Relaxed structures from a DFT study of Si2Cl6 adsorbed on bare TiN(100)

They can include metastable forms and reference structures, such as a clean host or a free molecule. Learned potentials proposed many of the starting structures, and made any amorphous part.

A slab (Cl6N52Si2Ti52), relaxed in r2SCAN+rVV10 with the first 52 atoms held:
112
Lattice="10.77 0 0 0 10.77 0 0 0 27" pbc="T T F"
N 0 0 5
Ti 2.071 0.414 5
N 4.142 0.828 5
Ti 6.213 1.243 5
N 8.285 1.657 5
Ti 10.356 2.071 5
N 1.657 2.485 5
Ti 3.728 2.9 5
N 5.799 3.314 5
Ti 7.87 3.728 5
N 9.941 4.142 5
Ti 1.243 4.557 5
N 3.314 4.971 5
Ti 5.385 5.385 5
N 7.456 5.799 5
Ti 9.527 6.213 5
N 0.828 6.628 5
Ti 2.9 7.042 5
N 4.971 7.456 5
Ti 7.042 7.87 5
N 9.113 8.285 5
Ti 0.414 8.699 5
N 2.485 9.113 5
Ti 4.557 9.527 5
N 6.628 9.941 5
Ti 8.699 10.356 5
Ti 0 0 7.112
N 2.071 0.414 7.112
Ti 4.142 0.828 7.112
N 6.213 1.243 7.112
Ti 8.285 1.657 7.112
N 10.356 2.071 7.112
Ti 1.657 2.485 7.112
N 3.728 2.9 7.112
Ti 5.799 3.314 7.112
N 7.87 3.728 7.112
Ti 9.941 4.142 7.112
N 1.243 4.557 7.112
Ti 3.314 4.971 7.112
N 5.385 5.385 7.112
Ti 7.456 5.799 7.112
N 9.527 6.213 7.112
Ti 0.828 6.628 7.112
N 2.9 7.042 7.112
Ti 4.971 7.456 7.112
N 7.042 7.87 7.112
Ti 9.113 8.285 7.112
N 0.414 8.699 7.112
Ti 2.485 9.113 7.112
N 4.557 9.527 7.112
Ti 6.628 9.941 7.112
N 8.699 10.356 7.112
Ti 2.053 0.388 9.225
N 4.137 0.829 9.234
Ti 6.218 1.253 9.214
N 8.287 1.654 9.238
Ti 10.355 2.059 9.226
N 1.656 2.486 9.237
Ti 3.732 2.909 9.217
N 5.802 3.315 9.234
Ti 7.876 3.735 9.22
N 9.944 4.144 9.246
Ti 1.24 4.582 9.228
N 3.308 4.975 9.245
Ti 5.366 5.371 9.22
N 7.459 5.8 9.238
Ti 9.549 6.232 9.234
N 0.824 6.635 9.242
Ti 2.869 7.044 9.233
N 4.97 7.453 9.237
Ti 7.07 7.869 9.213
Ti 4.531 9.523 9.211
N 6.628 9.941 9.234
Ti 8.731 10.344 9.224
N 9.12 8.288 9.258
Ti 0.413 8.704 9.288
N 2.478 9.108 9.256
N 0.005 10.767 9.266
Ti 4.143 0.842 11.222
Ti 8.271 1.655 11.229
Ti 1.665 2.506 11.226
Ti 5.802 3.315 11.231
Ti 7.457 5.788 11.228
Ti 4.983 7.444 11.222
Ti 6.609 9.949 11.217
N 2.089 0.433 11.32
N 10.351 2.084 11.33
N 3.737 2.889 11.346
Ti 9.928 4.113 11.311
N 1.248 4.541 11.301
Ti 3.334 4.961 11.314
N 9.512 6.201 11.312
Ti 0.837 6.552 11.306
N 2.914 7.034 11.312
N 7.006 7.862 11.308
N 4.592 9.536 11.308
N 8.677 10.368 11.32
Ti 10.765 0.09 11.363
N 6.213 1.247 11.364
N 7.859 3.725 11.365
N 5.391 5.38 11.364
Ti 9.014 8.278 11.36
Ti 2.582 9.129 11.36
N 0.414 8.7 11.691
Si 0.429 8.627 13.535
Cl 10.743 0.148 13.838
Cl 8.78 8.168 13.779
Cl 2.837 9.133 13.778
Cl 10.278 4.201 13.905
Cl 2.975 4.909 13.904
Si 0.962 5.903 13.92
Cl 0.895 6.24 15.956

A slab (Cl6N52Si2Ti52), relaxed in r2SCAN+rVV10 with the first 52 atoms held:
112
Lattice="10.77 0 0 0 10.77 0 0 0 27" pbc="T T F"
N 0 0 5
Ti 2.071 0.414 5
N 4.142 0.828 5
Ti 6.213 1.243 5
N 8.285 1.657 5
Ti 10.356 2.071 5
N 1.657 2.485 5
Ti 3.728 2.9 5
N 5.799 3.314 5
Ti 7.87 3.728 5
N 9.941 4.142 5
Ti 1.243 4.557 5
N 3.314 4.971 5
Ti 5.385 5.385 5
N 7.456 5.799 5
Ti 9.527 6.213 5
N 0.828 6.628 5
Ti 2.9 7.042 5
N 4.971 7.456 5
Ti 7.042 7.87 5
N 9.113 8.285 5
Ti 0.414 8.699 5
N 2.485 9.113 5
Ti 4.557 9.527 5
N 6.628 9.941 5
Ti 8.699 10.356 5
Ti 0 0 7.112
N 2.071 0.414 7.112
Ti 4.142 0.828 7.112
N 6.213 1.243 7.112
Ti 8.285 1.657 7.112
N 10.356 2.071 7.112
Ti 1.657 2.485 7.112
N 3.728 2.9 7.112
Ti 5.799 3.314 7.112
N 7.87 3.728 7.112
Ti 9.941 4.142 7.112
N 1.243 4.557 7.112
Ti 3.314 4.971 7.112
N 5.385 5.385 7.112
Ti 7.456 5.799 7.112
N 9.527 6.213 7.112
Ti 0.828 6.628 7.112
N 2.9 7.042 7.112
Ti 4.971 7.456 7.112
N 7.042 7.87 7.112
Ti 9.113 8.285 7.112
N 0.414 8.699 7.112
Ti 2.485 9.113 7.112
N 4.557 9.527 7.112
Ti 6.628 9.941 7.112
N 8.699 10.356 7.112
Ti 2.071 0.388 9.227
N 4.141 0.83 9.236
Ti 6.222 1.239 9.211
N 8.284 1.657 9.231
Ti 10.347 2.075 9.21
N 1.658 2.484 9.236
Ti 3.728 2.924 9.22
N 5.797 3.321 9.233
Ti 7.868 3.72 9.211
N 9.947 4.145 9.234
Ti 1.252 4.588 9.235
Ti 5.358 5.403 9.235
N 7.46 5.8 9.237
Ti 9.558 6.215 9.224
Ti 2.899 7.045 9.16
Ti 7.011 7.867 9.224
N 9.111 8.283 9.236
Ti 0.446 8.681 9.233
Ti 4.542 9.495 9.234
N 6.622 9.938 9.234
Ti 8.702 10.364 9.211
N 0.002 10.763 9.234
N 3.308 4.983 9.263
N 0.844 6.633 9.256
N 4.955 7.45 9.256
N 2.491 9.102 9.256
Ti 4.157 0.85 11.22
Ti 8.283 1.656 11.226
Ti 1.644 2.463 11.221
Ti 5.817 3.318 11.221
Ti 9.947 4.125 11.224
Ti 7.478 5.789 11.222
Ti 9.093 8.295 11.221
Ti 6.623 9.957 11.223
Ti 10.75 10.767 11.222
N 3.732 2.892 11.347
Ti 3.323 4.875 11.298
Ti 0.725 6.614 11.337
Ti 5.076 7.467 11.334
N 0.403 8.714 11.341
Ti 2.47 9.224 11.309
N 4.561 9.547 11.34
N 2.067 0.425 11.369
N 6.22 1.246 11.371
N 10.347 2.067 11.369
N 7.874 3.72 11.368
N 1.237 4.537 11.354
N 5.397 5.369 11.357
N 9.509 6.207 11.351
N 7.061 7.876 11.35
N 8.696 10.363 11.368
N 2.908 7.009 11.939
Si 2.869 7.237 13.645
Cl 0.601 6.668 13.838
Cl 5.168 7.593 13.836
Cl 2.452 9.273 14.06
Cl 3.447 3.982 14.186
Si 3.169 5.667 15.397
Cl 4.809 5.809 16.604
Cl 1.619 5.265 16.66

A slab (Cl6N52Si2Ti52), relaxed in r2SCAN+rVV10 with the first 52 atoms held:
112
Lattice="10.77 0 0 0 10.77 0 0 0 27" pbc="T T F"
N 0 0 5
Ti 2.071 0.414 5
N 4.142 0.828 5
Ti 6.213 1.243 5
N 8.285 1.657 5
Ti 10.356 2.071 5
N 1.657 2.485 5
Ti 3.728 2.9 5
N 5.799 3.314 5
Ti 7.87 3.728 5
N 9.941 4.142 5
Ti 1.243 4.557 5
N 3.314 4.971 5
Ti 5.385 5.385 5
N 7.456 5.799 5
Ti 9.527 6.213 5
N 0.828 6.628 5
Ti 2.9 7.042 5
N 4.971 7.456 5
Ti 7.042 7.87 5
N 9.113 8.285 5
Ti 0.414 8.699 5
N 2.485 9.113 5
Ti 4.557 9.527 5
N 6.628 9.941 5
Ti 8.699 10.356 5
Ti 0 0 7.112
N 2.071 0.414 7.112
Ti 4.142 0.828 7.112
N 6.213 1.243 7.112
Ti 8.285 1.657 7.112
N 10.356 2.071 7.112
Ti 1.657 2.485 7.112
N 3.728 2.9 7.112
Ti 5.799 3.314 7.112
N 7.87 3.728 7.112
Ti 9.941 4.142 7.112
N 1.243 4.557 7.112
Ti 3.314 4.971 7.112
N 5.385 5.385 7.112
Ti 7.456 5.799 7.112
N 9.527 6.213 7.112
Ti 0.828 6.628 7.112
N 2.9 7.042 7.112
Ti 4.971 7.456 7.112
N 7.042 7.87 7.112
Ti 9.113 8.285 7.112
N 0.414 8.699 7.112
Ti 2.485 9.113 7.112
N 4.557 9.527 7.112
Ti 6.628 9.941 7.112
N 8.699 10.356 7.112
Ti 2.1 0.419 9.219
Ti 6.195 1.222 9.228
Ti 10.359 2.069 9.224
N 1.658 2.484 9.241
Ti 3.732 2.88 9.221
N 5.8 3.312 9.244
Ti 7.872 3.722 9.224
N 9.94 4.144 9.24
Ti 1.243 4.557 9.225
N 3.316 4.968 9.242
Ti 5.383 5.393 9.227
N 7.453 5.801 9.244
Ti 9.522 6.225 9.23
N 0.829 6.63 9.241
Ti 2.906 7.048 9.224
Ti 7.039 7.886 9.24
N 9.108 8.285 9.247
Ti 0.399 8.697 9.227
N 2.487 9.115 9.243
Ti 4.572 9.544 9.229
N 6.627 9.941 9.219
Ti 8.677 10.343 9.228
N 0.001 10.769 9.243
N 4.144 0.827 9.269
N 8.28 1.653 9.251
N 4.971 7.462 9.253
Ti 1.66 2.48 11.237
Ti 5.799 3.307 11.239
Ti 9.94 4.142 11.234
Ti 3.315 4.975 11.231
Ti 7.451 5.795 11.237
Ti 0.832 6.631 11.234
Ti 2.489 9.12 11.236
Ti 10.768 10.768 11.23
N 2.059 0.412 11.331
N 6.22 1.254 11.326
Ti 8.291 1.664 11.254
N 3.724 2.914 11.333
Ti 4.965 7.452 11.292
N 7.039 7.853 11.334
Ti 9.122 8.279 11.308
N 4.55 9.522 11.323
Ti 6.616 9.943 11.305
N 8.716 10.37 11.313
N 10.359 2.071 11.374
N 7.871 3.727 11.375
N 1.243 4.556 11.373
N 5.383 5.379 11.366
N 9.53 6.204 11.369
N 2.89 7.04 11.36
N 0.422 8.702 11.36
Ti 4.142 0.83 11.46
Cl 4.14 0.826 13.803
Si 7.188 9.841 13.823
Cl 8.952 8.51 13.929
Cl 4.675 7.455 14.101
Cl 7.956 0.836 14.665
Si 5.906 8.611 15.405
Cl 6.906 7.203 16.508
Cl 4.64 9.573 16.667

A slab (Cl6N52Si2Ti52), relaxed in rev-vdW-DF2 with the first 52 atoms held:
112
Lattice="10.7851 0 0 0 10.7851 0 0 0 27.0378" pbc="T T F"
N 0 0 5.007
Ti 2.074 0.415 5.007
N 4.148 0.829 5.007
Ti 6.222 1.245 5.007
N 8.297 1.659 5.007
Ti 10.37 2.074 5.007
N 1.659 2.489 5.007
Ti 3.733 2.904 5.007
N 5.807 3.319 5.007
Ti 7.881 3.733 5.007
N 9.955 4.148 5.007
Ti 1.245 4.563 5.007
N 3.319 4.978 5.007
Ti 5.393 5.393 5.007
N 7.466 5.807 5.007
Ti 9.54 6.222 5.007
N 0.829 6.637 5.007
Ti 2.904 7.052 5.007
N 4.978 7.466 5.007
Ti 7.052 7.881 5.007
N 9.126 8.297 5.007
Ti 0.415 8.711 5.007
N 2.489 9.126 5.007
Ti 4.563 9.54 5.007
N 6.637 9.955 5.007
Ti 8.711 10.37 5.007
Ti 0 0 7.122
N 2.074 0.415 7.122
Ti 4.148 0.829 7.122
N 6.222 1.245 7.122
Ti 8.297 1.659 7.122
N 10.37 2.074 7.122
Ti 1.659 2.489 7.122
N 3.733 2.904 7.122
Ti 5.807 3.319 7.122
N 7.881 3.733 7.122
Ti 9.955 4.148 7.122
N 1.245 4.563 7.122
Ti 3.319 4.978 7.122
N 5.393 5.393 7.122
Ti 7.466 5.807 7.122
N 9.54 6.222 7.122
Ti 0.829 6.637 7.122
N 2.904 7.052 7.122
Ti 4.978 7.466 7.122
N 7.052 7.881 7.122
Ti 9.126 8.297 7.122
N 0.415 8.711 7.122
Ti 2.489 9.126 7.122
N 4.563 9.54 7.122
Ti 6.637 9.955 7.122
N 8.711 10.37 7.122
Ti 2.056 0.389 9.235
N 4.143 0.831 9.247
Ti 6.226 1.253 9.222
Ti 10.37 2.064 9.232
N 1.659 2.49 9.249
Ti 3.736 2.914 9.226
N 5.81 3.32 9.248
Ti 7.889 3.74 9.23
Ti 1.241 4.588 9.24
Ti 5.374 5.38 9.23
Ti 9.561 6.24 9.245
Ti 2.874 7.054 9.244
N 4.977 7.463 9.249
Ti 7.079 7.88 9.222
Ti 4.538 9.535 9.22
N 6.637 9.955 9.247
Ti 8.743 10.358 9.233
N 8.299 1.657 9.25
N 9.957 4.15 9.256
N 3.313 4.982 9.256
N 7.469 5.808 9.251
N 0.825 6.645 9.251
N 9.133 8.299 9.268
Ti 0.414 8.717 9.308
N 2.482 9.12 9.267
N 0.005 10.783 9.275
Ti 4.15 0.842 11.235
Ti 8.283 1.657 11.241
Ti 1.668 2.506 11.238
Ti 5.811 3.318 11.244
Ti 7.466 5.797 11.242
Ti 4.988 7.455 11.236
Ti 6.621 9.963 11.231
N 2.092 0.434 11.337
N 10.366 2.087 11.338
Ti 9.941 4.12 11.321
N 1.249 4.549 11.322
Ti 3.339 4.967 11.325
N 9.526 6.209 11.333
Ti 0.838 6.569 11.313
N 2.918 7.043 11.333
N 7.016 7.873 11.322
N 4.598 9.549 11.322
N 8.689 10.383 11.337
Ti 10.779 0.085 11.372
N 6.222 1.248 11.378
N 3.743 2.892 11.358
N 7.871 3.73 11.38
N 5.398 5.388 11.379
Ti 9.034 8.29 11.371
Ti 2.578 9.141 11.371
N 0.415 8.714 11.693
Si 0.425 8.655 13.573
Cl 10.75 0.186 13.849
Cl 8.771 8.183 13.794
Cl 2.858 9.155 13.794
Cl 10.291 4.16 13.922
Cl 2.998 4.866 13.92
Si 0.974 5.863 13.93
Cl 0.903 6.236 15.979

A slab (Cl6N52Si2Ti52), relaxed in vdW-DF2 with the first 52 atoms held:
112
Lattice="11.0371 0 0 0 11.0371 0 0 0 27.6696" pbc="T T F"
N 0 0 5.124
Ti 2.122 0.424 5.124
N 4.245 0.849 5.124
Ti 6.367 1.274 5.124
N 8.491 1.698 5.124
Ti 10.613 2.122 5.124
N 1.698 2.547 5.124
Ti 3.821 2.972 5.124
N 5.943 3.396 5.124
Ti 8.065 3.821 5.124
N 10.188 4.245 5.124
Ti 1.274 4.67 5.124
N 3.396 5.094 5.124
Ti 5.519 5.519 5.124
N 7.641 5.943 5.124
Ti 9.763 6.367 5.124
N 0.849 6.792 5.124
Ti 2.972 7.217 5.124
N 5.094 7.641 5.124
Ti 7.217 8.065 5.124
N 9.339 8.491 5.124
Ti 0.424 8.915 5.124
N 2.547 9.339 5.124
Ti 4.67 9.763 5.124
N 6.792 10.188 5.124
Ti 8.915 10.613 5.124
Ti 0 0 7.288
N 2.122 0.424 7.288
Ti 4.245 0.849 7.288
N 6.367 1.274 7.288
Ti 8.491 1.698 7.288
N 10.613 2.122 7.288
Ti 1.698 2.547 7.288
N 3.821 2.972 7.288
Ti 5.943 3.396 7.288
N 8.065 3.821 7.288
Ti 10.188 4.245 7.288
N 1.274 4.67 7.288
Ti 3.396 5.094 7.288
N 5.519 5.519 7.288
Ti 7.641 5.943 7.288
N 9.763 6.367 7.288
Ti 0.849 6.792 7.288
N 2.972 7.217 7.288
Ti 5.094 7.641 7.288
N 7.217 8.065 7.288
Ti 9.339 8.491 7.288
N 0.424 8.915 7.288
Ti 2.547 9.339 7.288
N 4.67 9.763 7.288
Ti 6.792 10.188 7.288
N 8.915 10.613 7.288
Ti 6.372 1.283 9.432
Ti 10.612 2.11 9.448
Ti 3.823 2.986 9.438
Ti 8.077 3.831 9.444
Ti 5.495 5.504 9.445
Ti 7.253 8.065 9.438
Ti 4.634 9.754 9.434
Ti 2.098 0.386 9.46
N 4.239 0.85 9.469
N 8.492 1.694 9.472
N 1.698 2.549 9.47
N 5.946 3.397 9.469
N 10.19 4.248 9.48
Ti 1.269 4.704 9.465
N 3.39 5.1 9.48
N 7.645 5.943 9.474
Ti 9.791 6.394 9.477
N 0.843 6.804 9.489
Ti 2.933 7.221 9.476
N 5.093 7.636 9.472
N 9.35 8.493 9.504
Ti 0.424 8.918 9.53
N 2.537 9.331 9.503
N 6.792 10.188 9.468
Ti 8.96 10.592 9.458
N 0.006 11.031 9.506
Ti 4.244 0.874 11.496
Ti 8.464 1.689 11.503
Ti 1.715 2.575 11.495
Ti 5.951 3.394 11.508
Ti 7.644 5.922 11.506
Ti 5.119 7.621 11.498
Ti 6.76 10.204 11.49
N 2.143 0.447 11.588
N 6.366 1.278 11.629
N 10.607 2.136 11.58
N 3.832 2.959 11.605
N 8.053 3.814 11.633
Ti 10.166 4.197 11.596
N 1.279 4.656 11.572
Ti 3.431 5.081 11.603
N 5.526 5.511 11.632
N 9.746 6.354 11.593
Ti 0.85 6.708 11.609
N 2.99 7.209 11.593
N 7.178 8.056 11.569
N 4.707 9.774 11.567
N 8.886 10.625 11.587
Ti 0.001 0.115 11.666
Ti 9.208 8.489 11.685
Ti 2.674 9.352 11.685
N 0.424 8.92 12.035
Si 0.422 8.922 13.928
Cl 8.879 8.386 14.14
Cl 3.014 9.407 14.14
Cl 10.985 0.291 14.18
Cl 10.543 4.181 14.272
Cl 3.086 4.899 14.269
Si 1.012 5.91 14.337
Cl 0.942 6.293 16.403
